Relaxed point defects in MoPd2 (Immm)

Each is one defect in a periodic cell, named by the atoms that it adds and removes. Nearby atoms may have rearranged, and its site needn't be the most stable one. Unless it was free, the lattice is the bulk crystal's, which may come from another functional.

One Pd vacancy (Mo16Pd31), relaxed in r2SCAN:
47
Lattice="-5.4791 7.8995 0 -5.4791 -7.8995 0 5.4791 0 8.2072" pbc="T T T"
Mo -5.479 -3.952 0.003
Mo -2.74 -3.95 0.003
Mo -8.226 0 0.002
Mo -2.732 0 0.002
Mo 0 0 0.007
Mo -2.74 3.95 0.003
Mo -5.479 3.952 0.003
Pd -4.134 -5.971 1.381
Pd -6.855 -1.966 1.364
Pd -4.104 -1.966 1.364
Pd -1.345 -1.928 1.381
Pd -1.345 1.928 1.381
Pd -6.855 1.966 1.364
Pd -4.104 1.966 1.364
Pd -4.134 5.971 1.381
Pd -5.479 -3.958 2.721
Pd -2.74 -3.95 2.731
Pd -5.479 0 2.738
Pd -2.74 3.95 2.731
Pd -5.479 3.958 2.721
Pd -8.291 0 2.754
Pd -2.667 0 2.754
Mo -6.764 -1.977 4.102
Mo -4.194 -1.977 4.102
Mo -1.248 -1.933 4.077
Mo 1.248 -1.933 4.077
Mo -1.248 1.933 4.077
Mo 1.248 1.933 4.077
Mo -6.764 1.977 4.102
Mo -4.194 1.977 4.102
Pd -2.74 -3.95 5.435
Pd 0 0 5.437
Pd -2.74 3.95 5.435
Pd 0 -3.954 5.472
Pd -5.479 0 5.508
Pd -2.74 0 5.452
Pd 2.74 0 5.452
Pd 0 3.954 5.472
Pd -1.372 -5.915 6.858
Pd -4.107 -1.985 6.858
Pd -1.369 -1.977 6.851
Pd 1.369 -1.977 6.851
Pd -4.107 1.985 6.858
Pd -1.369 1.977 6.851
Pd 1.369 1.977 6.851
Pd -1.372 5.915 6.858
Mo 0 0 8.205
